Relaxed structures from a DFT study of an O vacancy in a stack of monoclinic HfO2(010) between TiN(001) electrodes with 3.7 more O per nm²

They can include metastable forms and reference structures, such as a clean host or a free molecule. Learned potentials proposed many of the starting structures, and made any amorphous part.

A periodic cell (Hf56N60O119Ti60), relaxed in HSE06:
295
Lattice="10.59 0 0 3.6134 10.0883 0 -0.6001 1.0899 30.2853" pbc="T T T"
Ti 6.687 0.869 0.049
Ti 2.62 1.634 0.001
Ti 4.97 3.319 0.027
N 2.931 3.786 0.02
Ti 11.56 4.207 0.002
Ti 3.301 5.923 0.018
Ti 5.662 7.604 0.012
Ti 12.063 8.305 0.04
N 4.677 1.246 0.141
Ti 9.107 2.518 0.086
N 9.415 4.553 0.053
N 11.829 6.251 0.137
Ti 9.683 6.675 0.088
N 7.683 7.111 0.116
N 3.551 7.992 0.108
N 5.93 9.689 0.093
N 11.171 2.079 0.18
N 7.04 2.908 0.157
N 5.34 5.454 0.155
N 10.021 8.783 0.173
N 6.729 0.815 2.13
N 2.626 1.671 2.121
N 9.104 2.486 2.143
N 4.983 3.341 2.122
N 11.473 4.176 2.121
N 7.361 5.013 2.147
N 3.262 5.871 2.127
N 9.726 6.685 2.141
N 5.619 7.56 2.102
N 12.086 8.371 2.123
N 7.978 9.224 2.147
N 3.867 10.069 2.119
Ti 8.789 0.387 2.17
Ti 4.68 1.219 2.223
Ti 11.172 2.067 2.181
Ti 7.013 2.945 2.217
Ti 2.952 3.771 2.204
Ti 9.396 4.571 2.201
Ti 5.329 5.455 2.219
Ti 11.799 6.28 2.212
Ti 7.649 7.121 2.224
Ti 3.583 7.972 2.211
Ti 10.001 8.796 2.225
Ti 5.937 9.661 2.217
Ti 9.108 2.476 4.237
Ti 4.968 3.332 4.228
Ti 9.729 6.688 4.248
Ti 5.606 7.552 4.213
Ti 12.075 8.397 4.234
N 8.785 0.391 4.275
Ti 6.747 0.806 4.285
N 4.671 1.237 4.274
Ti 2.601 1.677 4.286
N 11.148 2.078 4.271
N 7.039 2.91 4.28
N 2.926 3.765 4.273
Ti 11.462 4.164 4.289
N 9.408 4.588 4.267
Ti 7.36 4.99 4.322
N 5.297 5.442 4.265
Ti 3.229 5.862 4.278
N 11.774 6.281 4.271
N 7.663 7.113 4.266
N 3.55 7.971 4.267
N 10.032 8.795 4.274
Ti 7.992 9.231 4.302
N 5.917 9.648 4.268
Ti 3.844 10.09 4.302
Ti 4.64 1.256 6.335
Ti 7.024 2.894 6.341
Ti 2.943 3.776 6.329
Ti 9.387 4.585 6.328
Ti 5.296 5.441 6.312
Ti 11.765 6.294 6.327
Ti 7.636 7.101 6.308
Ti 3.554 7.983 6.325
Ti 10.011 8.786 6.329
Ti 5.932 9.614 6.317
Ti 8.776 0.379 6.363
N 6.72 0.8 6.422
N 2.605 1.659 6.427
Ti 0.565 2.086 6.385
N 9.092 2.485 6.425
N 4.974 3.336 6.393
N 11.467 4.191 6.408
N 7.339 4.994 6.423
N 3.232 5.878 6.409
N 9.701 6.684 6.403
N 5.602 7.541 6.382
N 12.072 8.383 6.411
N 7.97 9.222 6.42
N 3.856 10.069 6.417
N 7.632 7.096 8.345
N 8.774 0.38 8.382
N 4.652 1.226 8.421
N 7.021 2.864 8.45
N 2.93 3.787 8.368
N 9.415 4.563 8.422
N 5.278 5.446 8.417
N 11.73 6.324 8.423
N 3.552 7.986 8.399
N 5.913 9.65 8.405
Ti 6.729 0.845 8.519
Ti 2.593 1.595 8.513
Ti 11.501 4.278 8.502
Ti 7.297 4.929 8.513
Ti 3.283 5.959 8.517
Ti 9.638 6.64 8.522
N 10.006 8.765 8.463
Ti 7.985 9.255 8.516
Ti 3.832 9.979 8.509
N 0.56 2.117 8.61
Ti 9.138 2.518 8.568
Ti 4.874 3.351 8.61
Ti 5.709 7.519 8.603
Ti 11.969 8.343 8.622
O 4.853 3.282 10.41
O 7.316 4.562 10.449
O 3.203 6.347 10.424
O 9.261 6.665 10.404
O 5.779 7.614 10.409
O 6.963 0.839 10.525
O 9.215 2.26 10.524
O 1.213 4.294 10.478
O 8.162 9.314 10.483
O 3.611 9.88 10.499
O 2.388 1.524 10.573
O 11.771 8.556 10.561
Hf 0.622 2.458 11.07
Hf 6.488 2.732 11.31
Hf 9.816 8.383 11.344
Hf 4.156 8.014 11.394
Hf 12.412 10.433 11.558
Hf 8.087 5.655 11.927
Hf 7.118 10.476 11.864
Hf 2.562 5.195 11.951
O 5.131 1.472 12.441
O 10.407 1.424 12.617
O 4.144 6.506 12.733
O 9.602 6.801 12.758
O 5.624 9.128 12.771
O 1.165 3.887 12.946
O 6.519 4.076 12.915
O 2.956 9.048 12.92
O 10.976 9.252 12.895
O 7.703 1.684 12.972
O 9.081 4.292 12.991
O 8.328 9.136 13.039
O 3.764 4.067 13.098
O 12.193 6.473 13.165
O 6.869 6.584 13.2
O 2.529 1.41 13.375
Hf 10.57 5.422 13.949
Hf 9.697 10.516 13.947
Hf 5.231 5.38 13.964
Hf 4.409 10.427 13.968
Hf 7.878 3.217 14.372
Hf 7.007 8.21 14.423
Hf 12.312 8.197 14.384
Hf 2.551 3.125 14.468
O 6.173 2.11 15.106
O 0.856 2.034 15.193
O 5.342 7.108 15.168
O 10.691 7.104 15.185
O 6.672 4.534 15.542
O 9.313 4.54 15.496
O 3.143 9.552 15.46
O 8.459 9.607 15.51
O 11.095 9.591 15.496
O 1.349 4.536 15.561
O 4.026 4.532 15.566
O 5.801 9.542 15.6
O 8.793 2.084 15.826
O 2.701 7.109 15.859
O 7.984 7.124 15.857
O 3.518 2.08 15.954
Hf 10.508 3.166 16.549
Hf 9.684 8.187 16.547
Hf 5.231 3.137 16.588
Hf 4.364 8.166 16.577
Hf 2.627 5.407 17.02
Hf 7.945 5.387 16.975
Hf 7.093 10.452 17.036
Hf 12.319 10.465 16.968
O 10.39 1.466 17.712
O 9.614 6.476 17.727
O 5.163 1.432 17.758
O 4.322 6.499 17.779
O 10.927 9.084 18.046
O 1.18 4.012 18.088
O 6.456 4.044 18.088
O 9.115 4.029 18.148
O 2.952 9.097 18.094
O 8.312 9.053 18.13
O 3.835 4.044 18.192
O 5.643 9.094 18.213
O 2.485 1.419 18.512
O 7.789 1.442 18.47
O 6.999 6.421 18.48
O 12.252 6.469 18.483
Hf 4.317 10.524 19.079
Hf 5.246 5.401 19.199
Hf 10.544 5.407 19.185
Hf 9.724 10.46 19.196
Hf 7.116 8.056 19.528
Hf 2.553 3.135 19.632
Hf 7.848 3.153 19.628
Hf 12.294 8.181 19.595
O 6.155 2.084 20.349
O 10.57 7.139 20.302
O 5.357 7.323 20.318
O 0.881 2.005 20.379
O 3.245 9.528 20.626
O 9.285 4.516 20.692
O 3.998 4.553 20.693
O 6.63 4.557 20.742
O 8.294 9.574 20.667
O 11.082 9.581 20.706
O 1.328 4.473 20.762
O 8.828 2.061 21.046
O 3.519 2.074 21.087
O 2.592 7.043 21.059
O 7.978 7.082 21.074
Hf 10.49 3.126 21.813
Hf 5.228 3.194 21.804
Hf 4.219 8.039 21.84
Hf 9.643 8.165 21.812
Hf 12.364 10.468 22.231
Hf 2.567 5.326 22.273
Hf 7.914 5.417 22.28
Hf 7.212 10.553 22.332
O 5.586 9.276 22.736
O -0.152 1.448 22.986
O 5.198 1.494 22.989
O 4.257 6.433 23.011
O 9.59 6.499 22.993
O 10.968 9.052 23.194
O 1.172 3.976 23.316
O 3.826 3.968 23.328
O 6.489 4.055 23.263
O 2.987 9.053 23.278
O 9.138 4.049 23.39
O 8.298 9.068 23.35
O 7.827 1.485 23.617
O 1.59 6.445 23.612
O 2.521 1.423 23.731
O 6.949 6.509 23.701
Hf 4.464 10.369 24.333
Hf 9.829 10.421 24.395
Hf 5.299 5.356 24.477
Hf 10.561 5.384 24.462
Hf 12.377 8.126 24.823
Hf 2.582 3.097 24.875
Hf 7.881 3.151 24.906
Hf 7.219 8.093 25.023
O 6.308 1.933 25.644
O 5.49 6.994 25.697
O 10.75 7.074 25.677
O 3.323 9.261 25.74
O 11.243 9.591 25.737
O 1.002 1.797 25.811
O 3.904 4.468 25.818
O 5.883 9.525 25.758
O 8.633 9.502 25.809
O 1.301 4.344 25.942
O 6.525 4.369 25.915
O 9.316 4.559 25.968
O 2.724 6.768 26.062
O 8.938 2.072 26.229
O 3.592 2.017 26.311
O 8.271 7.048 26.276
Hf 5.181 3.124 26.946
Hf 4.213 7.931 26.898
Hf 9.922 8.465 26.891
Hf 10.531 3.133 27.23
Hf 5.853 10.867 27.423
Hf 2.479 5.2 27.516
Hf 8.616 5.648 27.754
Hf 8.105 1.318 27.918
O 1.799 2.731 28.246
O 10.965 5.082 28.242
O -0.422 1.282 28.333
O 4.186 4.333 28.337
O 5.046 9.058 28.321
O 11.193 9.502 28.323
O 6.253 2.096 28.357
O 8.705 3.569 28.352
O 6.797 5.936 28.407
O 3.024 6.95 28.409
O 7.458 10.404 28.412
O 9.313 7.446 28.496
N 8.183 1.462 30.241
Ti 6.679 6.107 30.19
Ti 7.446 10.307 30.21
Ti 3.282 11.112 30.266

A periodic cell (Hf56N60O119Ti60), relaxed in HSE06:
295
Lattice="10.59 0 0 3.6134 10.0883 0 -0.6001 1.0899 30.2853" pbc="T T T"
Ti 6.756 0.859 0.018
Ti 2.55 1.567 0.004
Ti 9.118 2.568 0.012
Ti 4.937 3.26 0.032
Ti 3.306 5.924 0
Ti 9.661 6.57 0.007
Ti 5.637 7.635 0.001
N 8.744 0.363 0.096
N 4.67 1.22 0.139
N 11.139 2.067 0.136
N 7.016 2.895 0.137
N 2.932 3.761 0.108
N 11.794 6.224 0.112
N 7.655 7.1 0.119
N 3.516 7.98 0.098
N 5.898 9.668 0.133
N 9.393 4.551 0.161
N 5.298 5.448 0.19
N 10.01 8.758 0.169
N 6.719 0.799 2.122
N 2.601 1.647 2.115
N 9.084 2.479 2.119
N 4.966 3.32 2.123
N 11.459 4.16 2.119
N 3.235 5.859 2.123
N 9.708 6.66 2.12
N 5.596 7.548 2.109
N 12.064 8.35 2.113
N 7.965 9.204 2.149
N 3.838 10.055 2.11
Ti 8.773 0.361 2.203
Ti 4.664 1.196 2.217
Ti 11.134 2.066 2.198
Ti 7.028 2.919 2.222
Ti 2.908 3.758 2.208
Ti 9.403 4.573 2.221
N 7.336 5.001 2.153
Ti 5.292 5.447 2.226
Ti 11.771 6.243 2.219
Ti 7.651 7.106 2.22
Ti 3.528 7.971 2.213
Ti 10.015 8.762 2.223
Ti 5.896 9.638 2.21
Ti 9.084 2.466 4.245
Ti 4.968 3.312 4.245
Ti 5.604 7.542 4.235
Ti 12.064 8.379 4.245
N 8.771 0.379 4.272
Ti 6.715 0.795 4.277
N 4.66 1.22 4.27
Ti 2.604 1.645 4.263
N 11.139 2.061 4.268
N 7.028 2.896 4.278
N 2.919 3.746 4.261
Ti 11.459 4.15 4.293
N 9.395 4.574 4.274
Ti 7.329 4.986 4.304
N 5.285 5.426 4.273
Ti 3.242 5.85 4.278
N 11.761 6.264 4.27
Ti 9.691 6.679 4.261
N 7.647 7.102 4.267
N 3.538 7.955 4.266
N 10.014 8.783 4.278
Ti 7.965 9.216 4.295
N 5.905 9.633 4.262
Ti 3.848 10.062 4.294
Ti 8.777 0.374 6.342
Ti 4.655 1.244 6.323
Ti 0.546 2.08 6.337
Ti 7.037 2.89 6.33
Ti 2.917 3.767 6.316
Ti 9.405 4.558 6.327
Ti 5.282 5.423 6.32
Ti 11.752 6.286 6.321
Ti 7.641 7.082 6.314
Ti 3.529 7.955 6.319
Ti 10.026 8.771 6.332
Ti 5.905 9.61 6.318
N 6.719 0.794 6.425
N 2.6 1.641 6.418
N 9.095 2.474 6.429
N 4.968 3.324 6.391
N 11.458 4.179 6.427
N 7.337 4.98 6.43
N 3.225 5.868 6.42
N 9.698 6.67 6.417
N 5.596 7.528 6.387
N 12.064 8.369 6.42
N 7.967 9.208 6.417
N 3.848 10.05 6.421
N 8.771 0.373 8.404
N 4.649 1.22 8.4
N 0.575 2.078 8.443
N 7.035 2.86 8.408
N 2.923 3.771 8.37
N 9.417 4.548 8.441
N 5.278 5.43 8.42
N 11.729 6.305 8.429
N 7.635 7.081 8.35
N 3.54 7.978 8.379
N 10.001 8.768 8.432
N 5.917 9.634 8.402
Ti 6.77 0.872 8.535
Ti 2.564 1.582 8.522
Ti 11.524 4.251 8.548
Ti 7.296 4.895 8.539
Ti 3.272 5.959 8.534
Ti 9.627 6.606 8.54
Ti 7.995 9.269 8.508
Ti 3.815 9.96 8.53
Ti 9.196 2.502 8.649
Ti 4.847 3.338 8.596
Ti 5.718 7.508 8.597
Ti 11.954 8.345 8.668
O 4.803 3.258 10.397
O 3.21 6.387 10.435
O 9.253 6.65 10.428
O 5.798 7.612 10.405
O 7.014 0.965 10.525
O 2.369 1.494 10.513
O 9.45 2.259 10.542
O 1.257 4.253 10.497
O 7.304 4.504 10.467
O 8.19 9.345 10.485
O 3.594 9.826 10.509
O 11.7 8.574 10.566
Hf 0.778 2.486 11.403
Hf 6.381 2.744 11.411
Hf 4.208 8.035 11.438
Hf 9.782 8.356 11.418
Hf 12.419 10.471 11.589
Hf 8.067 5.626 11.947
Hf 7.108 10.471 11.855
Hf 2.553 5.266 11.974
O 5.06 1.498 12.518
O 10.273 1.423 12.746
O 4.125 6.53 12.768
O 9.547 6.811 12.809
O 5.638 9.175 12.759
O 2.965 9.046 12.942
O 10.974 9.281 12.905
O 7.657 1.718 12.979
O 1.131 3.942 12.969
O 6.516 4.112 12.955
O 9.077 4.299 13.025
O 8.326 9.159 13.037
O 2.301 1.59 13.105
O 3.743 4.099 13.086
O 12.152 6.509 13.175
O 6.847 6.608 13.172
Hf 5.229 5.399 13.998
Hf 10.543 5.449 14.014
Hf 4.399 10.414 14.008
Hf 9.717 10.525 14
Hf 7.899 3.228 14.435
Hf 7.05 8.192 14.448
Hf 12.321 8.212 14.426
Hf 2.556 3.15 14.49
O 6.218 2.122 15.135
O 0.912 2.025 15.216
O 5.374 7.121 15.175
O 10.698 7.127 15.218
O 9.331 4.535 15.533
O 3.167 9.552 15.488
O 5.842 9.575 15.515
O 8.493 9.598 15.513
O 11.124 9.612 15.522
O 1.37 4.536 15.555
O 4.032 4.531 15.556
O 6.684 4.557 15.569
O 3.58 2.047 15.849
O 8.836 2.071 15.844
O 2.714 7.11 15.851
O 8.015 7.126 15.862
Hf 10.53 3.14 16.6
Hf 5.25 3.158 16.608
Hf 4.394 8.175 16.596
Hf 9.699 8.209 16.601
Hf 2.643 5.422 17.038
Hf 7.11 10.458 17.032
Hf 12.385 10.472 17.032
Hf 7.941 5.43 17.054
O 5.189 1.444 17.741
O 10.459 1.44 17.747
O 4.33 6.49 17.754
O 9.63 6.496 17.753
O 1.207 4.035 18.084
O 6.505 4.038 18.097
O 3.009 9.079 18.14
O 5.667 9.087 18.078
O 8.316 9.087 18.149
O 10.962 9.095 18.07
O 3.858 4.035 18.159
O 9.147 4.04 18.163
O 2.539 1.444 18.48
O 7.829 1.451 18.49
O 6.977 6.488 18.487
O 12.281 6.487 18.491
Hf 5.29 5.427 19.198
Hf 10.579 5.422 19.196
Hf 4.449 10.463 19.18
Hf 9.745 10.47 19.196
Hf 2.588 3.149 19.631
Hf 7.879 3.159 19.641
Hf 7.044 8.215 19.642
Hf 12.342 8.193 19.629
O 6.179 2.087 20.346
O 10.63 7.137 20.33
O 5.341 7.153 20.328
O 0.902 2.062 20.353
O 4.019 4.536 20.676
O 9.317 4.54 20.687
O 3.228 9.584 20.669
O 8.442 9.592 20.666
O 11.127 9.583 20.742
O 1.366 4.522 20.752
O 6.663 4.537 20.77
O 3.527 2.08 21.084
O 8.854 2.087 21.068
O 2.693 7.119 21.067
O 7.993 7.131 21.081
Hf 10.534 3.148 21.792
Hf 5.219 3.155 21.799
Hf 4.396 8.191 21.773
Hf 9.682 8.194 21.79
Hf 2.631 5.413 22.225
Hf 7.935 5.444 22.235
Hf 7.075 10.447 22.215
Hf 12.392 10.485 22.229
O -0.128 1.471 22.991
O 5.142 1.475 22.97
O 4.32 6.486 22.962
O 9.62 6.512 22.975
O 5.647 9.096 23.204
O 1.206 4.011 23.301
O 3.837 4.018 23.311
O 6.488 4.041 23.323
O 9.164 4.069 23.339
O 2.998 9.091 23.297
O 8.297 9.087 23.274
O 10.959 9.084 23.27
O 7.805 1.508 23.608
O 1.636 6.494 23.609
O 2.498 1.415 23.69
O 6.957 6.501 23.654
Hf 9.775 10.469 24.337
Hf 5.28 5.426 24.38
Hf 10.603 5.408 24.401
Hf 4.43 10.402 24.386
Hf 2.615 3.096 24.823
Hf 7.932 3.208 24.82
Hf 7.11 8.216 24.831
Hf 12.379 8.175 24.811
O 5.484 7.017 25.65
O 6.417 1.943 25.719
O 10.77 7.112 25.651
O 8.591 9.52 25.743
O 1.059 1.814 25.846
O 4.006 4.462 25.79
O 3.257 9.323 25.801
O 1.358 4.34 25.919
O 9.367 4.575 25.885
O 5.819 9.511 25.853
O 11.202 9.679 25.857
O 2.783 6.809 26.016
O 9.036 2.109 26.081
O 6.695 4.445 26.073
O 8.206 7.09 26.061
O 3.66 2.034 26.305
Hf 4.262 7.995 26.877
Hf 9.783 8.355 26.855
Hf 5.224 3.148 26.971
Hf 10.504 3.147 27.238
Hf 7.943 1.046 27.426
Hf 2.55 5.264 27.407
Hf 8.126 5.583 27.391
Hf 5.953 10.874 27.407
O 9.86 1.272 28.284
O 6.349 2.036 28.312
O 1.706 2.562 28.299
O 8.739 3.791 28.317
O 4.141 4.274 28.341
O 11.223 5.044 28.26
O 11.078 9.366 28.329
O 6.534 6.008 28.421
O 3.079 6.97 28.397
O 9.125 7.232 28.392
O 5.033 9.116 28.353
O 7.528 10.362 28.427
Ti 10.97 5.274 30.159
Ti 6.615 6.11 30.229
Ti 7.486 10.281 30.228
Ti 3.138 11.116 30.178
Ti 11.399 9.368 30.28
